Relaxed structures from a DFT study of Ir on Al's site paired with one Al vacancy in Al3Ir (P63/mmc)

They can include metastable forms and reference structures, such as a clean host or a free molecule. Learned potentials proposed many of the starting structures, and made any amorphous part.

A periodic cell (Al106Ir37), relaxed in r2SCAN:
143
Lattice="6.4076 -11.0984 0 -12.8153 0 0 0 0 -15.4911" pbc="T T T"
Al -0.036 -9.852 -14.882
Al 4.308 -9.852 -14.882
Al -4.271 -9.807 -14.881
Al -6.339 -6.159 -14.85
Al -2.204 -6.16 -14.85
Al 2.136 -6.12 -14.857
Al -8.569 -2.469 -14.866
Al -4.271 -2.507 -14.864
Al 0.027 -2.47 -14.866
Al -6.401 -11.093 -13.574
Al -2.142 -11.093 -13.574
Ir -6.403 -8.63 -13.554
Ir -2.14 -8.63 -13.554
Al -8.538 -7.387 -13.58
Al -0.005 -7.387 -13.58
Ir -4.271 -4.923 -13.554
Al -6.411 -3.693 -13.572
Al -2.131 -3.693 -13.572
Al 2.136 -11.095 -13.545
Ir 2.136 -8.619 -13.538
Al -4.271 -7.389 -13.482
Ir -8.555 -4.918 -13.51
Ir 0.012 -4.918 -13.51
Al -10.679 -3.689 -13.482
Ir -10.679 -1.232 -13.54
Ir -6.419 -1.227 -13.533
Ir -2.124 -1.227 -13.533
Al -4.271 -9.922 -12.24
Al -0.037 -9.843 -12.239
Al 4.309 -9.843 -12.24
Al 2.136 -6.19 -12.218
Al -6.47 -6.125 -12.223
Al -2.073 -6.125 -12.223
Al -8.518 -2.451 -12.227
Al -4.271 -2.503 -12.23
Al -0.025 -2.451 -12.227
Al 2.136 -8.685 -10.988
Al -6.299 -8.57 -10.998
Al -2.244 -8.569 -10.998
Al -4.271 -5.044 -10.992
Al -6.371 -1.213 -10.984
Al -2.172 -1.213 -10.984
Al -8.608 -4.891 -10.925
Al 0.066 -4.891 -10.925
Al -10.679 -1.299 -10.942
Ir -4.271 -9.882 -9.706
Ir 0.023 -9.877 -9.694
Ir 4.25 -9.877 -9.694
Al 0.01 -7.404 -9.741
Al 4.263 -7.404 -9.74
Ir -6.43 -6.164 -9.694
Ir -2.113 -6.164 -9.694
Ir 2.136 -6.175 -9.67
Al -6.412 -3.703 -9.715
Al -2.131 -3.703 -9.715
Ir -8.537 -2.456 -9.686
Ir -4.271 -2.456 -9.685
Ir -0.006 -2.457 -9.687
Al -8.54 0.001 -9.725
Al -0.003 0.001 -9.725
Al -4.271 -0.01 -9.606
Al 2.136 -3.698 -9.467
Al -4.271 -7.391 -9.341
Al -6.562 -8.702 -8.409
Al -1.981 -8.702 -8.409
Al -4.271 -4.796 -8.394
Al 2.136 -8.59 -8.342
Al -8.356 -5.077 -8.254
Al -0.187 -5.077 -8.254
Al -6.443 -1.267 -8.344
Al -2.1 -1.267 -8.344
Al -10.679 -1.019 -8.271
Al 0.066 -9.9 -7.085
Al 4.206 -9.9 -7.085
Al -4.271 -9.063 -7.108
Al 2.136 -6.131 -7.097
Al -8.615 -2.532 -7.127
Al 0.072 -2.531 -7.127
Al -5.788 -6.559 -6.997
Al -2.755 -6.559 -6.996
Al -4.271 -2.406 -7.044
Ir -6.584 -8.808 -5.91
Ir -1.959 -8.808 -5.911
Ir -4.272 -4.741 -5.926
Al -6.458 -3.72 -5.894
Al -2.085 -3.72 -5.896
Al -8.582 -0.08 -5.897
Al 0.039 -0.08 -5.897
Ir 2.136 -8.622 -5.797
Al -8.494 -7.341 -5.798
Al -0.049 -7.342 -5.798
Ir -8.613 -4.896 -5.755
Ir 0.07 -4.897 -5.755
Ir -10.679 -1.341 -5.753
Ir -6.418 -1.249 -5.811
Ir -2.125 -1.249 -5.811
Al 2.136 -3.724 -5.704
Al -4.271 -0.03 -5.663
Ir -4.271 -7.463 -4.981
Al -4.272 -9.955 -4.551
Al -0.069 -9.848 -4.476
Al 4.341 -9.848 -4.476
Al 2.136 -6.21 -4.464
Al -8.499 -2.475 -4.468
Al -0.045 -2.475 -4.469
Al -4.271 -2.739 -4.364
Al -6.015 -5.83 -4.29
Al -2.53 -5.827 -4.289
Al -6.315 -8.495 -3.401
Al -2.229 -8.493 -3.403
Al 2.136 -8.681 -3.255
Al -6.341 -1.221 -3.258
Al -2.202 -1.221 -3.257
Al -8.511 -4.977 -3.233
Al -0.032 -4.976 -3.233
Al -10.679 -1.261 -3.225
Al -4.272 -7.221 -2.372
Al -6.421 -11.057 -1.999
Al -2.122 -11.056 -1.999
Al -6.343 -3.708 -2.041
Al -2.201 -3.708 -2.041
Al 2.136 -11.069 -1.858
Ir -4.272 -9.87 -1.915
Ir 0.033 -9.878 -1.911
Ir 4.239 -9.878 -1.911
Al 0.016 -7.435 -1.947
Al 4.256 -7.435 -1.946
Ir 2.136 -6.18 -1.902
Al 2.136 -3.707 -1.892
Ir -8.531 -2.453 -1.913
Ir -0.012 -2.453 -1.914
Ir -4.272 -2.366 -1.859
Ir -6.517 -6.156 -1.837
Ir -2.027 -6.156 -1.837
Al -4.272 -4.966 -0.862
Al -6.33 -8.571 -0.714
Al -2.213 -8.571 -0.714
Al 2.136 -8.607 -0.603
Al -8.499 -4.932 -0.603
Al -0.045 -4.932 -0.603
Al -6.422 -1.253 -0.617
Al -2.122 -1.253 -0.617
Al -10.679 -1.178 -0.622

A periodic cell (Al106Ir37), relaxed in r2SCAN:
143
Lattice="6.4076 -11.0984 0 -12.8153 0 0 0 0 -15.4911" pbc="T T T"
Al -4.272 -9.928 -14.892
Al -0.099 -9.837 -14.918
Al 4.37 -9.837 -14.918
Al -6.387 -6.096 -14.901
Al -2.157 -6.096 -14.901
Al 2.136 -6.127 -14.91
Al -4.272 -2.68 -14.92
Al -8.525 -2.46 -14.89
Al -0.018 -2.46 -14.89
Al -4.272 -7.412 -13.658
Al -4.272 -0.016 -13.681
Ir -6.407 -8.644 -13.556
Ir -2.137 -8.645 -13.556
Al -8.54 -7.397 -13.583
Al -0.004 -7.397 -13.583
Ir -4.272 -4.951 -13.583
Ir -8.55 -4.927 -13.564
Ir 0.006 -4.927 -13.564
Al -10.679 -3.695 -13.577
Ir -10.68 -1.238 -13.554
Ir 2.136 -8.633 -13.545
Al -6.407 -3.7 -13.545
Al -2.137 -3.7 -13.545
Ir -6.426 -1.233 -13.524
Ir -2.118 -1.233 -13.524
Al -12.81 -0.005 -13.526
Al -8.549 -0.005 -13.526
Al 0.039 -9.887 -12.266
Al 4.233 -9.887 -12.266
Al -4.272 -9.827 -12.252
Al -6.387 -6.205 -12.284
Al -2.157 -6.205 -12.284
Al 2.136 -6.162 -12.263
Al -4.272 -2.401 -12.282
Al -8.554 -2.478 -12.243
Al 0.01 -2.478 -12.243
Al -4.272 -4.899 -11.086
Al -6.447 -8.659 -11.007
Al -2.097 -8.659 -11.007
Al 2.136 -8.619 -10.998
Al -8.518 -4.959 -11.018
Al -0.026 -4.959 -11.018
Al -10.679 -1.205 -10.992
Al -6.424 -1.241 -10.985
Al -2.12 -1.241 -10.985
Al -4.272 -7.414 -9.778
Al 2.136 -11.096 -9.717
Ir -4.272 -9.876 -9.694
Ir 0.002 -9.868 -9.679
Ir 4.27 -9.868 -9.679
Al 0.002 -7.406 -9.673
Al 4.27 -7.406 -9.673
Ir -6.42 -6.181 -9.747
Ir -2.123 -6.181 -9.746
Ir 2.136 -6.176 -9.688
Al -6.405 -3.708 -9.68
Al -2.139 -3.708 -9.68
Al 2.136 -3.712 -9.737
Ir -8.541 -2.479 -9.68
Ir -4.272 -2.459 -9.719
Ir -0.003 -2.479 -9.68
Al -8.542 -0.01 -9.637
Al -0.002 -0.01 -9.637
Al -4.272 -4.996 -8.53
Al -6.383 -8.602 -8.358
Al -2.161 -8.602 -8.358
Al 2.136 -8.646 -8.358
Al -8.559 -4.93 -8.376
Al 0.015 -4.93 -8.376
Al -10.68 -1.324 -8.344
Al -6.346 -1.231 -8.343
Al -2.198 -1.231 -8.343
Al -4.272 -9.951 -7.13
Al -0.017 -9.849 -7.105
Al 4.289 -9.849 -7.105
Al 2.136 -6.18 -7.117
Al -6.42 -6.095 -7.119
Al -2.125 -6.094 -7.118
Al -4.272 -2.601 -7.092
Al -8.44 -2.502 -7.1
Al -0.104 -2.502 -7.1
Ir -4.272 -5.105 -6.173
Al -4.272 -7.498 -5.97
Al -10.68 -3.682 -5.864
Al 2.136 -11.067 -5.822
Ir -6.414 -8.685 -5.811
Ir -2.13 -8.685 -5.811
Ir 2.136 -8.575 -5.819
Al -8.492 -7.352 -5.76
Al -0.052 -7.352 -5.76
Ir -8.541 -4.888 -5.833
Ir -0.003 -4.888 -5.833
Ir -10.68 -1.232 -5.811
Ir -6.391 -1.226 -5.801
Ir -2.153 -1.226 -5.801
Al -8.534 -0.034 -5.783
Al -0.01 -0.034 -5.783
Al -6.272 -3.74 -5.54
Al -2.273 -3.74 -5.539
Al -4.272 -9.874 -4.479
Al -0.051 -9.812 -4.471
Al 4.322 -9.812 -4.471
Al 2.136 -6.115 -4.5
Al -8.539 -2.503 -4.481
Al -0.004 -2.503 -4.481
Al -6.093 -6.138 -4.395
Al -2.451 -6.139 -4.395
Al -4.272 -2.336 -4.366
Ir -4.271 -4.622 -3.408
Al 2.136 -8.59 -3.264
Al -8.467 -5.005 -3.288
Al -0.076 -5.005 -3.288
Al -6.27 -8.554 -3.205
Al -2.274 -8.554 -3.204
Al -10.679 -1.221 -3.248
Al -6.433 -1.165 -3.228
Al -2.11 -1.165 -3.228
Al -6.274 -3.713 -2.12
Al -2.27 -3.713 -2.12
Al 2.136 -10.994 -1.953
Al 2.136 -3.719 -1.989
Al -2.11 -11.092 -1.892
Al 6.382 -11.092 -1.892
Ir -4.272 -9.979 -1.933
Ir 0.004 -9.849 -1.942
Ir 4.268 -9.849 -1.942
Al 0.019 -7.428 -1.916
Al 4.253 -7.428 -1.916
Ir -6.54 -6.191 -1.889
Ir -2.004 -6.191 -1.888
Ir 2.136 -6.181 -1.949
Ir -8.52 -2.484 -1.948
Ir -0.024 -2.484 -1.948
Ir -4.272 -2.23 -1.816
Al -4.272 -5.43 -1.011
Al -6.199 -8.505 -0.671
Al -2.345 -8.505 -0.671
Al -8.485 -4.901 -0.676
Al -0.058 -4.901 -0.676
Al 2.136 -8.627 -0.608
Al -10.68 -1.26 -0.647
Al -6.344 -1.27 -0.606
Al -2.2 -1.27 -0.606

A periodic cell (Al106Ir37), relaxed in r2SCAN:
143
Lattice="6.4076 -11.0984 0 -12.8153 0 0 0 0 -15.4911" pbc="T T T"
Al -0.019 -9.971 -14.918
Al -4.251 -9.857 -14.889
Al 4.31 -9.889 -14.91
Al -6.331 -6.187 -14.9
Al -2.315 -6.064 -14.919
Al 2.217 -6.099 -14.918
Al -4.215 -2.524 -14.9
Al 0.002 -2.491 -14.889
Al -8.593 -2.439 -14.891
Al -0.008 -7.396 -13.681
Al -6.413 -3.698 -13.658
Ir -6.4 -8.645 -13.564
Al -8.534 -7.401 -13.582
Ir -8.548 -4.93 -13.556
Ir -4.282 -4.928 -13.582
Ir -10.678 -1.235 -13.553
Ir -6.413 -1.233 -13.556
Ir -2.122 -1.235 -13.563
Al -12.806 -0.007 -13.578
Al -4.266 -0.009 -13.582
Ir -2.138 -8.652 -13.523
Ir 2.141 -8.636 -13.545
Al -4.266 -7.402 -13.543
Ir 0.015 -4.922 -13.523
Al -10.676 -3.697 -13.525
Al -2.131 -3.705 -13.543
Al -8.545 -0.006 -13.525
Al 4.282 -9.872 -12.263
Al 0.006 -9.825 -12.266
Al -2.073 -6.203 -12.281
Al 2.103 -6.193 -12.266
Al -6.426 -6.132 -12.283
Al -8.505 -2.49 -12.251
Al -4.311 -2.47 -12.283
Al -4.282 -9.873 -12.242
Al 0.001 -2.456 -12.242
Al -4.236 -4.955 -11.085
Al -6.412 -8.6 -11.017
Al -2.146 -8.647 -10.983
Al 2.153 -8.643 -10.998
Al -8.582 -4.958 -11.006
Al 0.007 -4.919 -10.983
Al -10.649 -1.252 -10.991
Al -6.407 -1.189 -11.006
Al -2.167 -1.248 -11.017
Al -6.415 -3.696 -9.779
Al 6.402 -11.097 -9.738
Ir -4.276 -9.861 -9.679
Ir 0.004 -9.867 -9.678
Ir 4.268 -9.865 -9.688
Al -4.272 -7.397 -9.678
Al 0.008 -7.405 -9.717
Al 4.27 -7.401 -9.672
Ir -6.422 -6.173 -9.746
Ir -2.124 -6.174 -9.717
Ir 2.138 -6.171 -9.678
Al -2.139 -3.702 -9.678
Ir -8.548 -2.465 -9.693
Ir -4.274 -2.452 -9.746
Ir -0.007 -2.467 -9.679
Al -4.272 0.001 -9.672
Al -2.138 -11.096 -9.635
Al 2.132 -3.7 -9.635
Al -4.323 -4.904 -8.529
Al -6.407 -8.652 -8.376
Al 2.129 -8.63 -8.358
Al -8.498 -4.93 -8.358
Al -6.389 -1.276 -8.357
Al -2.12 -1.226 -8.376
Al -2.097 -8.583 -8.342
Al -0.024 -4.993 -8.342
Al -10.755 -1.191 -8.342
Al 0.011 -9.894 -7.104
Al 4.265 -9.863 -7.117
Al -4.244 -9.76 -7.099
Al -6.346 -6.218 -7.118
Al 2.165 -6.163 -7.104
Al -2.25 -6.101 -7.09
Al -4.197 -2.496 -7.118
Al -0.079 -2.545 -7.099
Al -8.615 -2.427 -7.129
Ir -4.419 -4.849 -6.173
Al -6.49 -3.653 -5.975
Al -12.794 -0.013 -5.865
Al -2.155 -11.077 -5.781
Ir -6.361 -8.657 -5.832
Ir 2.192 -8.665 -5.818
Ir -2.115 -8.625 -5.8
Al -8.471 -7.382 -5.758
Al 0.033 -7.42 -5.825
Ir 0.002 -4.956 -5.8
Ir -8.588 -4.916 -5.811
Al 2.106 -3.696 -5.781
Ir -2.092 -1.263 -5.832
Ir -10.673 -1.238 -5.81
Ir -6.446 -1.206 -5.81
Al -4.252 -0.073 -5.758
Al -4.233 -7.263 -5.535
Al -2.236 -3.803 -5.534
Al 0.026 -9.938 -4.471
Al 4.322 -9.896 -4.499
Al -4.297 -9.848 -4.48
Al 2.211 -6.154 -4.471
Al -8.544 -2.467 -4.478
Al -0.028 -2.455 -4.48
Al -2.013 -6.238 -4.364
Al -6.221 -5.906 -4.394
Al -4.405 -2.759 -4.394
Ir -3.994 -5.094 -3.409
Al 2.179 -8.658 -3.264
Al -6.426 -8.533 -3.288
Al -2.232 -1.269 -3.288
Al -2.085 -8.694 -3.227
Al -8.404 -4.859 -3.204
Al 0.078 -4.948 -3.227
Al -6.403 -1.393 -3.204
Al -10.663 -1.244 -3.248
Al -4.21 -7.281 -2.119
Al -2.208 -3.813 -2.119
Al 6.396 -11.093 -1.99
Al 0.097 -7.456 -1.955
Al -2.112 -11.084 -1.89
Al 2.126 -11.072 -1.914
Ir 0.022 -9.875 -1.942
Ir 4.264 -9.862 -1.949
Ir -4.269 -9.841 -1.947
Al 4.243 -7.405 -1.914
Ir -6.489 -6.272 -1.888
Ir 2.154 -6.182 -1.942
Al 2.134 -3.729 -1.89
Ir -0.021 -2.483 -1.947
Ir -8.637 -2.414 -1.931
Ir -4.221 -2.344 -1.888
Ir -1.926 -6.288 -1.814
Al -4.694 -4.69 -1.011
Al -6.346 -8.603 -0.676
Al -8.321 -4.818 -0.67
Al -6.396 -1.485 -0.67
Al -2.131 -1.303 -0.676
Al -2.129 -8.563 -0.605
Al 2.146 -8.639 -0.608
Al -0.058 -4.975 -0.605
Al -10.698 -1.224 -0.646

A periodic cell (Al106Ir37), relaxed in r2SCAN:
143
Lattice="6.4076 -11.0984 0 -12.8153 0 0 0 0 -15.4911" pbc="T T T"
Al -4.269 -9.954 -14.89
Al -0.034 -9.861 -14.882
Al 4.308 -9.858 -14.873
Al -6.458 -6.152 -14.873
Al 2.135 -6.21 -14.886
Al -2.071 -6.146 -14.89
Al -8.518 -2.466 -14.886
Al -4.272 -2.524 -14.873
Al -0.023 -2.468 -14.895
Ir -2.129 -8.651 -13.558
Ir -6.404 -8.644 -13.559
Ir 2.146 -8.639 -13.58
Al -4.264 -7.418 -13.63
Ir -4.273 -4.952 -13.558
Ir -8.543 -4.948 -13.572
Ir 0.017 -4.945 -13.603
Al 2.143 -3.719 -13.631
Ir -10.673 -1.265 -13.603
Ir -6.41 -1.261 -13.58
Ir -2.126 -1.254 -13.575
Al -4.27 -0.016 -13.568
Al 0.006 -7.413 -13.541
Al 4.278 -7.41 -13.538
Al -6.407 -3.722 -13.538
Al -2.129 -3.724 -13.533
Al -12.803 -0.016 -13.533
Al -8.542 -0.021 -13.541
Al -4.233 -9.823 -12.262
Al -2.166 -6.243 -12.262
Al 0.038 -2.503 -12.255
Al -0.036 -9.859 -12.249
Al 4.3 -9.855 -12.23
Al -6.359 -6.209 -12.232
Al 2.145 -6.156 -12.247
Al -8.561 -2.502 -12.247
Al -4.279 -2.519 -12.23
Al 2.125 -8.624 -11.004
Al -8.497 -4.975 -10.999
Al -0.023 -4.986 -11.019
Al -2.115 -1.26 -11.019
Al -10.658 -1.209 -11.019
Al -6.433 -1.25 -11.004
Al -6.318 -8.61 -10.908
Al -4.259 -5.044 -10.908
Al -2.166 -8.63 -10.76
Ir -4.319 -9.979 -9.785
Ir 0.086 -9.93 -9.762
Ir -2.074 -6.091 -9.785
Al -4.247 -0.029 -9.764
Ir 4.243 -9.902 -9.711
Ir -6.413 -6.177 -9.707
Ir 2.14 -6.197 -9.708
Al -2.16 -3.682 -9.675
Al 2.128 -3.71 -9.73
Ir -8.527 -2.477 -9.708
Ir -0.014 -2.473 -9.72
Ir -4.267 -2.446 -9.711
Al -0.04 -0.01 -9.675
Al -2.112 -11.052 -9.581
Al -0.041 -7.465 -9.581
Al 4.3 -7.446 -9.623
Al -6.366 -3.723 -9.622
Al -4.12 -7.502 -9.25
Al 2.112 -8.71 -8.364
Al -0.055 -4.953 -8.388
Al -8.569 -4.933 -8.397
Al -10.703 -1.198 -8.388
Al -6.365 -1.196 -8.364
Al -2.179 -1.223 -8.366
Al -6.243 -8.634 -8.22
Al -4.2 -5.097 -8.219
Al -3.784 -9.707 -7.333
Al -0.238 -9.743 -7.258
Al -2.042 -6.69 -7.333
Al 2.105 -6.215 -7.153
Al -0.039 -2.458 -7.158
Al -8.53 -2.438 -7.153
Al 4.32 -9.828 -7.145
Al -6.487 -6.135 -7.07
Al -4.293 -2.549 -7.145
Ir -4.329 -7.381 -6.642
Al -4.299 0.001 -5.959
Ir -8.638 -4.893 -5.868
Ir 0.064 -4.904 -5.867
Al 2.113 -3.702 -5.918
Ir -10.685 -1.326 -5.867
Ir 2.126 -8.629 -5.811
Al -2.112 -3.785 -5.824
Ir -2.128 -1.252 -5.825
Ir -6.428 -1.249 -5.811
Al -12.743 0 -5.824
Ir -6.65 -8.711 -5.711
Ir -1.971 -8.742 -5.696
Al 0.006 -7.359 -5.727
Al 4.22 -7.34 -5.725
Ir -4.338 -4.705 -5.711
Al -6.498 -3.707 -5.725
Al -8.589 -0.048 -5.727
Al 0.051 -9.909 -4.577
Al -4.304 -9.146 -4.625
Al -2.788 -6.52 -4.625
Al 4.207 -9.919 -4.537
Al -5.714 -6.581 -4.513
Al 2.114 -6.085 -4.495
Al -8.638 -2.51 -4.495
Al 0.028 -2.498 -4.525
Al -4.271 -2.406 -4.537
Al -8.36 -5.054 -3.35
Al -0.22 -5.037 -3.367
Al -10.712 -1.013 -3.367
Al 2.123 -8.599 -3.277
Al -6.456 -1.261 -3.277
Al -2.101 -1.268 -3.279
Al -6.547 -8.745 -3.213
Al -2.019 -8.715 -3.228
Al -4.256 -4.778 -3.213
Al -4.266 -7.417 -2.281
Al 2.136 -3.714 -2.155
Ir -0.01 -2.476 -1.952
Al -4.282 -0.009 -2.015
Ir -4.283 -9.9 -1.928
Ir 0.007 -9.884 -1.936
Ir 4.249 -9.893 -1.928
Al -0.002 -7.408 -1.906
Al 4.269 -7.416 -1.896
Ir -6.424 -6.171 -1.916
Ir -2.125 -6.161 -1.928
Ir 2.14 -6.19 -1.935
Al -6.407 -3.711 -1.896
Al -2.137 -3.703 -1.881
Ir -8.533 -2.48 -1.935
Ir -4.272 -2.455 -1.928
Al -8.55 -0.017 -1.907
Al -0.01 -0.02 -1.881
Al -8.602 -4.914 -0.679
Al 0.068 -4.911 -0.697
Al -10.677 -1.325 -0.697
Al 2.134 -8.688 -0.637
Al -6.3 -8.584 -0.624
Al -2.234 -8.591 -0.629
Al -4.273 -5.072 -0.623
Al -6.373 -1.226 -0.637
Al -2.183 -1.221 -0.633

A periodic cell (Al106Ir37), relaxed in r2SCAN:
143
Lattice="6.4076 -11.0984 0 -12.8153 0 0 0 0 -15.4911" pbc="T T T"
Al -4.259 -9.877 -14.881
Al -0.043 -9.88 -14.901
Al 4.314 -9.889 -14.897
Al -6.355 -6.135 -14.872
Al 2.127 -6.12 -14.901
Al -8.55 -2.463 -14.895
Al -4.272 -2.527 -14.872
Al 0.017 -2.471 -14.881
Al -2.15 -6.158 -14.847
Al -8.535 -7.4 -13.591
Al -4.262 -7.405 -13.571
Al 0.007 -7.403 -13.578
Ir -8.542 -4.928 -13.551
Ir -4.268 -4.934 -13.573
Al -6.405 -3.701 -13.571
Al -2.126 -3.705 -13.571
Ir -10.671 -1.238 -13.565
Ir -6.411 -1.237 -13.551
Al -12.805 -0.006 -13.551
Al -4.267 -0.007 -13.591
Ir -6.398 -8.642 -13.546
Ir -2.131 -8.646 -13.544
Ir 2.146 -8.638 -13.539
Ir 0.015 -4.93 -13.544
Al -10.673 -3.699 -13.545
Ir -2.123 -1.236 -13.546
Al -8.541 -0.006 -13.546
Al 0.014 -9.867 -12.254
Al -6.416 -6.172 -12.262
Al 2.145 -6.178 -12.254
Al -4.27 -2.456 -12.262
Al -4.266 -9.868 -12.24
Al 4.275 -9.867 -12.245
Al -2.111 -6.18 -12.241
Al -8.527 -2.476 -12.247
Al 0.005 -2.47 -12.24
Al -4.261 -4.939 -11.054
Al -2.124 -8.651 -10.99
Al -6.4 -8.626 -10.995
Al 2.142 -8.636 -10.988
Al -8.549 -4.94 -10.989
Al 0.023 -4.933 -10.99
Al -10.656 -1.247 -10.983
Al -6.404 -1.224 -10.989
Al -2.138 -1.242 -10.995
Ir -4.27 -9.871 -9.688
Ir 0.016 -9.871 -9.69
Ir 4.279 -9.869 -9.664
Al -8.537 -7.407 -9.681
Al -4.261 -7.407 -9.683
Al 0.013 -7.406 -9.689
Ir -6.409 -6.184 -9.733
Ir -2.118 -6.176 -9.708
Ir 2.149 -6.177 -9.69
Al -6.391 -3.709 -9.705
Al -2.123 -3.704 -9.684
Ir -8.528 -2.475 -9.694
Ir -4.256 -2.455 -9.733
Ir 0.007 -2.465 -9.688
Al -12.811 -0.002 -9.704
Al -4.261 -0.001 -9.681
Al -10.671 -3.705 -9.63
Al -8.534 -0.004 -9.631
Al -4.241 -4.95 -8.495
Al -6.404 -8.647 -8.352
Al -2.115 -8.567 -8.355
Al -0.046 -4.983 -8.355
Al -2.121 -1.229 -8.352
Al 2.14 -8.634 -8.347
Al -8.487 -4.97 -8.339
Al -6.348 -1.263 -8.34
Al -10.738 -1.199 -8.328
Al -0.004 -9.859 -7.114
Al 4.278 -9.869 -7.094
Al -4.251 -9.739 -7.086
Al -6.274 -6.238 -7.104
Al 2.128 -6.165 -7.114
Al -8.564 -2.454 -7.137
Al -4.143 -2.545 -7.104
Al -0.098 -2.547 -7.086
Al -2.194 -6.133 -6.937
Ir -4.361 -4.88 -6.149
Ir -2.113 -8.718 -5.857
Ir 0.085 -4.909 -5.857
Al -6.432 -3.685 -5.898
Ir -6.37 -8.638 -5.798
Ir 2.149 -8.64 -5.806
Al -8.499 -7.377 -5.777
Ir -8.559 -4.918 -5.801
Al -10.662 -3.676 -5.806
Ir -2.112 -1.262 -5.798
Ir -10.665 -1.242 -5.811
Ir -6.429 -1.226 -5.801
Al -12.789 -0.015 -5.802
Al -8.555 -0.026 -5.807
Al -4.268 -0.05 -5.777
Al -0.063 -7.362 -5.725
Al -4.082 -7.195 -5.316
Al -2.217 -3.965 -5.317
Al -0.032 -9.85 -4.495
Al 4.286 -9.873 -4.492
Al -4.233 -9.813 -4.472
Al 2.107 -6.146 -4.495
Al -8.515 -2.482 -4.494
Al -0.025 -2.526 -4.472
Al -6.291 -6.014 -4.424
Al -4.344 -2.644 -4.424
Al -2.063 -8.332 -3.376
Al -0.225 -5.146 -3.376
Al -6.434 -8.6 -3.265
Al 2.13 -8.629 -3.256
Al -8.57 -4.972 -3.251
Ir -4.235 -4.955 -3.328
Al -10.695 -1.224 -3.271
Al -6.387 -1.191 -3.251
Al -2.177 -1.226 -3.265
Al -4.26 -7.3 -2.235
Al -6.293 -3.766 -2.194
Al -2.216 -3.759 -2.235
Al -2.135 -11.058 -1.987
Al 2.102 -3.72 -1.987
Ir -8.53 -2.474 -1.959
Al 2.142 -11.063 -1.907
Al 6.384 -11.085 -1.929
Ir -4.299 -9.869 -1.928
Ir 0.022 -9.872 -1.935
Ir 4.26 -9.858 -1.936
Al 0.031 -7.417 -1.892
Al 4.244 -7.422 -1.908
Ir 2.152 -6.181 -1.935
Ir -0.01 -2.44 -1.928
Ir -6.508 -6.226 -1.84
Ir -2.048 -6.216 -1.769
Ir -4.27 -2.349 -1.839
Al -4.232 -4.955 -0.774
Al -2.206 -8.597 -0.688
Al -0.066 -4.889 -0.688
Al -10.674 -1.236 -0.657
Al -6.332 -8.578 -0.643
Al 2.138 -8.633 -0.605
Al -8.48 -4.906 -0.643
Al -6.399 -1.302 -0.643
Al -2.144 -1.326 -0.643
